Relaxed structures: P63/mmc MoSe2(0001) on F-43m ZnSe(100)

10 cells of MoSe2(0001) on 6 of ZnSe(100), with [1-100] along [001]; the film is strained by +2.3% and −1.5% in the plane and +0.1% along its normal. The learned potential PET-MAD placed the film on the substrate, for up to three pairs of terminations. DFT then relaxed up to 6 Å on each side of the interface, with the rest of the substrate held and the rest of the film rigid, and the same atoms of each slab alone.

The interface (40 Mo, 122 Se and 42 Zn atoms), relaxed in r2SCAN+rVV10:
204
Lattice="3.9914 3.9914 0 -11.9743 11.9743 0 0 0 57.6" pbc="T T F"
Zn 1.99 2.002 7.042
Zn -2.001 5.994 7.042
Zn -5.993 9.985 7.042
Se -0.246 1.996 7.165
Se -4.238 5.988 7.165
Se 0.238 5.988 7.161
Se -8.229 9.979 7.165
Se -3.754 9.979 7.161
Se -7.745 13.97 7.161
Zn -0.005 3.993 8.628
Zn 3.988 3.991 8.628
Zn -3.996 7.985 8.628
Zn -0.004 7.982 8.628
Zn -7.988 11.976 8.628
Zn -3.995 11.974 8.628
Se -2 4.002 10.057
Se 1.991 3.98 10.056
Se -5.991 7.994 10.057
Se -2.001 7.972 10.056
Se -9.983 11.985 10.057
Se -5.992 11.963 10.056
Zn -1.996 1.996 11.468
Zn 1.996 1.996 11.468
Zn -5.987 5.987 11.468
Zn -1.996 5.987 11.468
Zn -9.979 9.979 11.468
Zn -5.987 9.979 11.468
Se 0 1.996 12.88
Se -3.991 5.987 12.88
Se 0 5.987 12.88
Se -7.983 9.979 12.88
Se -3.991 9.979 12.88
Se -7.983 13.97 12.88
Zn 0 0 14.291
Zn -3.991 3.991 14.291
Zn 0 3.991 14.291
Zn -7.983 7.983 14.291
Zn -3.991 7.983 14.291
Zn -7.983 11.974 14.291
Se -1.996 3.991 15.702
Se 1.996 3.991 15.702
Se -5.987 7.983 15.702
Se -1.996 7.983 15.702
Se -9.979 11.974 15.702
Se -5.987 11.974 15.702
Zn -1.996 1.996 17.113
Zn 1.996 1.996 17.113
Zn -5.987 5.987 17.113
Zn -1.996 5.987 17.113
Zn -9.979 9.979 17.113
Zn -5.987 9.979 17.113
Se 0 1.996 18.524
Se -3.991 5.987 18.524
Se 0 5.987 18.524
Se -7.983 9.979 18.524
Se -3.991 9.979 18.524
Se -7.983 13.97 18.524
Zn -0.002 0.002 19.935
Zn -3.989 3.992 19.94
Zn -0.01 3.992 19.924
Zn -7.975 7.981 19.936
Zn -3.976 7.982 19.927
Zn -7.977 11.974 19.914
Se 1.981 4.003 21.331
Se -5.969 7.969 21.334
Se -9.958 11.98 21.33
Se -5.998 11.96 21.335
Se -1.989 3.994 21.351
Se -1.996 7.981 21.352
Zn 1.999 2.014 22.742
Zn -9.973 9.976 22.732
Zn -5.973 5.984 22.774
Zn -1.988 5.988 22.776
Zn 1.99 5.99 22.768
Zn -5.982 9.952 22.752
Se 0.011 1.743 24.193
Se -3.976 5.782 24.235
Se 0.001 6.19 24.242
Se -7.994 9.732 24.211
Se -3.995 10.224 24.2
Se -7.966 14.22 24.197
Zn -7.982 11.977 24.409
Zn 0.048 3.96 24.662
Zn -4.012 8.007 24.691
Se -0.317 0.345 27.507
Se -2.702 2.767 27.52
Se 0.486 3.569 27.525
Se -5.113 5.135 27.516
Se -1.913 5.949 27.515
Se -7.5 7.549 27.513
Se -4.305 8.323 27.528
Se -9.898 9.933 27.51
Se -6.693 10.745 27.518
Se -9.101 13.118 27.512
Mo 1.022 1.687 29.158
Mo -1.373 4.104 29.175
Mo 1.837 4.902 29.17
Mo -3.764 6.47 29.17
Mo -0.571 7.285 29.174
Mo -6.167 8.883 29.167
Mo -2.963 9.687 29.168
Mo -8.555 11.272 29.166
Mo -5.355 12.078 29.172
Mo -7.758 14.468 29.165
Se -0.31 0.355 30.82
Se -2.705 2.756 30.827
Se 0.491 3.55 30.808
Se -5.109 5.144 30.826
Se -1.912 5.947 30.828
Se -7.497 7.544 30.825
Se -4.308 8.337 30.809
Se -9.897 9.938 30.82
Se -6.702 10.737 30.819
Se -9.101 13.126 30.813
Se 1.017 1.692 34.004
Se -1.377 4.087 34.004
Se 1.816 4.885 34.004
Se -3.772 6.482 34.004
Se -0.579 7.28 34.004
Se -6.167 8.877 34.004
Se -2.974 9.675 34.004
Se -8.562 11.272 34.004
Se -5.369 12.07 34.004
Se -7.764 14.465 34.004
Mo -0.322 0.352 35.66
Mo -2.717 2.747 35.66
Mo 0.476 3.545 35.66
Mo -5.112 5.142 35.66
Mo -1.919 5.94 35.66
Mo -7.507 7.537 35.66
Mo -4.314 8.335 35.66
Mo -9.902 9.931 35.66
Mo -6.708 10.73 35.66
Mo -9.103 13.125 35.66
Se 1.017 1.692 37.316
Se -1.378 4.087 37.316
Se 1.815 4.885 37.316
Se -3.773 6.482 37.316
Se -0.58 7.28 37.316
Se -6.168 8.877 37.316
Se -2.975 9.675 37.316
Se -8.563 11.271 37.316
Se -5.37 12.07 37.316
Se -7.764 14.464 37.316
Se -0.317 0.355 40.572
Se -2.712 2.75 40.572
Se 0.482 3.548 40.572
Se -5.106 5.144 40.572
Se -1.913 5.943 40.572
Se -7.501 7.539 40.572
Se -4.308 8.338 40.572
Se -9.896 9.934 40.572
Se -6.703 10.732 40.572
Se -9.098 13.127 40.572
Mo 1.023 1.695 42.227
Mo -1.372 4.09 42.227
Mo 1.821 4.888 42.227
Mo -3.767 6.485 42.227
Mo -0.573 7.283 42.227
Mo -6.162 8.88 42.227
Mo -2.968 9.678 42.227
Mo -8.556 11.275 42.227
Mo -5.363 12.073 42.227
Mo -7.758 14.468 42.227
Se -0.315 0.354 43.881
Se -2.71 2.749 43.881
Se 0.483 3.548 43.881
Se -5.105 5.144 43.881
Se -1.912 5.942 43.881
Se -7.5 7.539 43.881
Se -4.307 8.337 43.881
Se -9.895 9.934 43.881
Se -6.702 10.732 43.881
Se -9.097 13.127 43.881
Se 1.018 1.699 47.182
Se -1.377 4.094 47.182
Se 1.816 4.893 47.182
Se -3.772 6.489 47.182
Se -0.579 7.287 47.182
Se -6.167 8.884 47.182
Se -2.974 9.682 47.182
Se -8.562 11.279 47.182
Se -5.369 12.077 47.182
Se -7.764 14.472 47.182
Mo -0.322 0.359 48.828
Mo -2.717 2.754 48.828
Mo 0.476 3.552 48.828
Mo -5.112 5.149 48.828
Mo -1.919 5.947 48.828
Mo -7.507 7.544 48.828
Mo -4.314 8.342 48.828
Mo -9.902 9.938 48.828
Mo -6.709 10.737 48.828
Mo -9.104 13.132 48.828
Se 1.019 1.7 50.479
Se -1.376 4.095 50.479
Se 1.817 4.893 50.479
Se -3.771 6.489 50.479
Se -0.577 7.288 50.479
Se -6.166 8.884 50.479
Se -2.972 9.682 50.479
Se -8.56 11.279 50.479
Se -5.367 12.077 50.479
Se -7.762 14.472 50.479

The strained slab of P63/mmc MoSe2(0001) alone (40 Mo and 80 Se atoms), relaxed in r2SCAN+rVV10:
120
Lattice="3.9914 3.9914 0 -11.9743 11.9743 0 0 0 38.4" pbc="T T F"
Se -0.307 0.34 7.683
Se -2.701 2.735 7.683
Se 0.491 3.533 7.683
Se -5.096 5.13 7.683
Se -1.903 5.928 7.683
Se -7.492 7.525 7.683
Se -4.298 8.323 7.683
Se -9.887 9.92 7.683
Se -6.694 10.719 7.683
Se -9.089 13.113 7.683
Mo 1.033 1.68 9.333
Mo -1.361 4.075 9.333
Mo 1.832 4.873 9.333
Mo -3.756 6.471 9.333
Mo -0.563 7.268 9.333
Mo -6.151 8.866 9.333
Mo -2.957 9.664 9.333
Mo -8.546 11.26 9.333
Mo -5.353 12.059 9.333
Mo -7.748 14.453 9.333
Se -0.307 0.34 10.986
Se -2.701 2.735 10.986
Se 0.492 3.533 10.986
Se -5.096 5.13 10.986
Se -1.903 5.928 10.986
Se -7.492 7.526 10.986
Se -4.298 8.324 10.985
Se -9.887 9.92 10.986
Se -6.694 10.719 10.986
Se -9.088 13.113 10.986
Se 1.038 1.692 14.264
Se -1.357 4.087 14.264
Se 1.836 4.886 14.264
Se -3.752 6.482 14.264
Se -0.559 7.28 14.264
Se -6.147 8.877 14.264
Se -2.953 9.675 14.264
Se -8.541 11.272 14.264
Se -5.348 12.07 14.264
Se -7.743 14.465 14.264
Mo -0.301 0.352 15.92
Mo -2.696 2.747 15.92
Mo 0.497 3.545 15.92
Mo -5.091 5.142 15.92
Mo -1.898 5.94 15.92
Mo -7.486 7.537 15.92
Mo -4.293 8.335 15.92
Mo -9.881 9.932 15.92
Mo -6.688 10.73 15.92
Mo -9.083 13.125 15.92
Se 1.037 1.692 17.576
Se -1.357 4.087 17.576
Se 1.836 4.885 17.576
Se -3.752 6.482 17.576
Se -0.559 7.28 17.576
Se -6.147 8.877 17.576
Se -2.954 9.675 17.576
Se -8.542 11.272 17.576
Se -5.349 12.07 17.576
Se -7.744 14.465 17.576
Se -0.296 0.355 20.832
Se -2.691 2.75 20.832
Se 0.502 3.548 20.832
Se -5.086 5.145 20.832
Se -1.893 5.943 20.832
Se -7.481 7.54 20.832
Se -4.288 8.338 20.832
Se -9.876 9.934 20.832
Se -6.683 10.733 20.832
Se -9.077 13.127 20.832
Mo 1.044 1.695 22.486
Mo -1.351 4.09 22.486
Mo 1.842 4.888 22.486
Mo -3.746 6.485 22.486
Mo -0.553 7.283 22.486
Mo -6.141 8.88 22.486
Mo -2.948 9.678 22.486
Mo -8.536 11.275 22.486
Mo -5.343 12.073 22.486
Mo -7.737 14.468 22.486
Se -0.295 0.355 24.141
Se -2.69 2.749 24.141
Se 0.504 3.548 24.141
Se -5.085 5.144 24.141
Se -1.891 5.943 24.141
Se -7.479 7.539 24.141
Se -4.286 8.338 24.141
Se -9.874 9.934 24.141
Se -6.681 10.732 24.141
Se -9.076 13.127 24.141
Se 1.038 1.7 27.442
Se -1.357 4.094 27.442
Se 1.836 4.893 27.442
Se -3.752 6.489 27.442
Se -0.558 7.287 27.442
Se -6.146 8.884 27.442
Se -2.953 9.682 27.442
Se -8.541 11.279 27.442
Se -5.348 12.077 27.442
Se -7.743 14.472 27.442
Mo -0.302 0.359 29.088
Mo -2.697 2.754 29.088
Mo 0.497 3.552 29.088
Mo -5.091 5.149 29.088
Mo -1.898 5.947 29.088
Mo -7.486 7.544 29.088
Mo -4.293 8.342 29.088
Mo -9.881 9.939 29.088
Mo -6.688 10.737 29.088
Mo -9.083 13.132 29.088
Se 1.04 1.7 30.739
Se -1.355 4.095 30.739
Se 1.838 4.893 30.739
Se -3.75 6.489 30.739
Se -0.557 7.288 30.739
Se -6.145 8.884 30.739
Se -2.952 9.683 30.739
Se -8.54 11.279 30.739
Se -5.347 12.078 30.739
Se -7.741 14.472 30.739

The interface (40 Mo, 122 Se and 42 Zn atoms), relaxed in r2SCAN+rVV10:
204
Lattice="3.9914 3.9914 0 -11.9743 11.9743 0 0 0 60.48" pbc="T T F"
Se -0.01 1.993 7.031
Se -4.001 5.985 7.031
Se -7.993 9.976 7.031
Zn -0.003 0.492 8.757
Zn 0 3.499 8.753
Zn -3.995 4.484 8.757
Zn -3.992 7.491 8.753
Zn -7.986 8.475 8.757
Zn -7.983 11.482 8.753
Se -1.997 3.993 10.074
Se 1.991 3.994 10.077
Se -5.989 7.984 10.074
Se -2.001 7.985 10.077
Se -9.98 11.976 10.074
Se -5.992 11.976 10.077
Zn -1.974 5.989 11.504
Zn 1.976 5.99 11.506
Zn -5.965 9.981 11.504
Zn -2.016 9.982 11.506
Zn -9.957 13.972 11.504
Zn -6.007 13.973 11.506
Se 0 1.996 12.911
Se -3.991 5.987 12.911
Se 0 5.987 12.911
Se -7.983 9.979 12.911
Se -3.991 9.979 12.911
Se -7.983 13.97 12.911
Zn 0 0 14.322
Zn -3.991 3.991 14.322
Zn 0 3.991 14.322
Zn -7.983 7.983 14.322
Zn -3.991 7.983 14.322
Zn -7.983 11.974 14.322
Se -1.996 3.991 15.733
Se 1.996 3.991 15.733
Se -5.987 7.983 15.733
Se -1.996 7.983 15.733
Se -9.979 11.974 15.733
Se -5.987 11.974 15.733
Zn -1.996 1.996 17.144
Zn 1.996 1.996 17.144
Zn -5.987 5.987 17.144
Zn -1.996 5.987 17.144
Zn -9.979 9.979 17.144
Zn -5.987 9.979 17.144
Se 0 1.996 18.555
Se -3.991 5.987 18.555
Se 0 5.987 18.555
Se -7.983 9.979 18.555
Se -3.991 9.979 18.555
Se -7.983 13.97 18.555
Zn 0 0 19.966
Zn -3.991 3.991 19.966
Zn 0 3.991 19.966
Zn -7.983 7.983 19.966
Zn -3.991 7.983 19.966
Zn -7.983 11.974 19.966
Se -1.995 3.998 21.384
Se 1.996 3.99 21.357
Se -5.988 7.978 21.388
Se -1.996 7.984 21.361
Se -9.978 11.966 21.383
Se -5.987 11.969 21.36
Zn 1.997 2.017 22.77
Zn -1.996 6.019 22.787
Zn 1.997 5.964 22.77
Zn -1.993 9.948 22.789
Zn -5.989 10.001 22.784
Zn -5.984 13.936 22.783
Se 0.001 1.993 24.187
Se -3.989 5.984 24.213
Se 0.009 5.995 24.197
Se -7.984 9.971 24.209
Se -3.994 9.969 24.206
Se -7.987 13.957 24.195
Zn -3.461 3.988 25.53
Zn -0.483 3.992 25.504
Zn -7.482 7.97 25.529
Zn -4.505 7.979 25.536
Zn -11.486 11.966 25.504
Zn -8.509 11.967 25.521
Se -1.955 3.993 27.255
Se -5.999 7.967 27.274
Se -10.009 11.982 27.251
Se -0.539 0.545 30.404
Se 0.259 3.739 30.403
Se -5.328 5.334 30.408
Se -2.138 6.139 30.411
Se 1.045 6.928 30.423
Se -4.521 8.531 30.418
Se -10.119 10.119 30.416
Se -6.926 10.924 30.403
Se -3.74 11.72 30.414
Se -9.312 13.326 30.421
Mo 0.8 1.887 32.057
Mo -1.595 4.282 32.057
Mo 1.6 5.077 32.061
Mo -3.989 6.673 32.064
Mo -0.8 7.476 32.069
Mo -6.384 9.072 32.056
Mo -3.186 9.871 32.065
Mo -8.777 11.464 32.061
Mo -5.588 12.262 32.067
Mo -7.975 14.663 32.067
Se -0.539 0.55 33.714
Se -2.933 2.939 33.713
Se 0.257 3.738 33.709
Se -5.329 5.337 33.719
Se -2.137 6.13 33.716
Se -7.722 7.733 33.714
Se -4.532 8.53 33.712
Se -10.116 10.126 33.718
Se -6.927 10.92 33.713
Se -9.321 13.32 33.712
Se 0.792 1.879 36.917
Se -1.603 4.274 36.917
Se 1.59 5.072 36.917
Se -3.998 6.669 36.917
Se -0.804 7.467 36.917
Se -6.393 9.064 36.917
Se -3.199 9.862 36.917
Se -8.787 11.458 36.917
Se -5.594 12.257 36.917
Se -7.989 14.652 36.917
Mo 0.251 3.732 38.573
Mo 3.444 4.53 38.573
Mo -2.144 6.127 38.573
Mo 1.049 6.925 38.573
Mo -4.539 8.522 38.573
Mo -1.346 9.32 38.573
Mo -6.934 10.916 38.573
Mo -3.741 11.715 38.573
Mo -9.329 13.311 38.573
Mo -6.135 14.11 38.573
Se 0.791 1.879 40.23
Se -1.603 4.274 40.23
Se 1.59 5.072 40.23
Se -3.998 6.668 40.23
Se -0.805 7.467 40.23
Se -6.393 9.063 40.23
Se -3.2 9.862 40.23
Se -8.788 11.458 40.23
Se -5.595 12.257 40.23
Se -7.99 14.651 40.23
Se -0.542 0.542 43.486
Se -2.937 2.936 43.486
Se 0.256 3.735 43.486
Se -5.332 5.331 43.486
Se -2.139 6.13 43.486
Se -7.727 7.726 43.486
Se -4.533 8.524 43.486
Se -10.122 10.121 43.486
Se -6.928 10.919 43.486
Se -9.323 13.314 43.486
Mo 0.798 1.882 45.14
Mo -1.597 4.277 45.14
Mo 1.596 5.075 45.14
Mo -3.992 6.672 45.14
Mo -0.799 7.47 45.14
Mo -6.387 9.066 45.14
Mo -3.194 9.865 45.14
Mo -8.782 11.461 45.14
Mo -5.589 12.26 45.14
Mo -7.983 14.655 45.14
Se -0.541 0.541 46.795
Se -2.936 2.936 46.795
Se 0.258 3.734 46.795
Se -5.33 5.331 46.795
Se -2.137 6.129 46.795
Se -7.725 7.726 46.795
Se -4.532 8.524 46.795
Se -10.12 10.121 46.795
Se -6.927 10.919 46.795
Se -9.322 13.314 46.795
Se 0.792 1.886 50.096
Se -1.603 4.281 50.096
Se 1.591 5.079 50.096
Se -3.998 6.676 50.096
Se -0.804 7.474 50.096
Se -6.392 9.071 50.096
Se -3.199 9.869 50.096
Se -8.787 11.466 50.096
Se -5.594 12.264 50.096
Se -7.989 14.659 50.096
Mo 0.251 3.739 51.742
Mo 3.444 4.537 51.742
Mo -2.144 6.134 51.742
Mo 1.049 6.932 51.742
Mo -4.539 8.529 51.742
Mo -1.346 9.327 51.742
Mo -6.934 10.924 51.742
Mo -3.741 11.722 51.742
Mo -9.329 13.318 51.742
Mo -6.136 14.117 51.742
Se 0.794 1.886 53.393
Se -1.601 4.281 53.393
Se 1.592 5.08 53.393
Se -3.996 6.676 53.393
Se -0.803 7.474 53.393
Se -6.391 9.071 53.393
Se -3.198 9.869 53.393
Se -8.786 11.466 53.393
Se -5.593 12.264 53.393
Se -7.987 14.659 53.393
